Relaxed surfaces of TaTi3C4 (Pm-3m)

Miller indices refer to the conventional cell with roughly a = 4.4 Å. A slab's termination, or an adsorbate's site, needn't be the most stable one. Unless it was free, the lattice is the bulk crystal's, which may come from another functional.

A (100) slab (12 C, 3 Ta and 9 Ti atoms), relaxed in r2SCAN with the first 8 atoms held:
24
Lattice="4.3658 0 0 0 4.3658 0 0 0 25.8146" pbc="T T F"
Ta 0 0 11.816
C 2.183 0 11.816
C 0 2.183 11.816
Ti 2.183 2.183 11.816
C 0 0 13.999
Ti 2.183 0 13.999
Ti 0 2.183 13.999
C 2.183 2.183 13.999
C 2.183 0 7.416
C 0 2.183 7.416
Ta 0 0 7.559
Ti 2.183 2.183 7.561
C 0 0 9.599
C 2.183 2.183 9.616
Ti 2.183 0 9.678
Ti 0 2.183 9.678
Ta 0 0 16.156
C 2.183 0 16.198
C 0 2.183 16.198
Ti 2.183 2.183 16.153
Ti 2.183 0 18.279
Ti 0 2.183 18.279
C 0 0 18.372
C 2.183 2.183 18.372
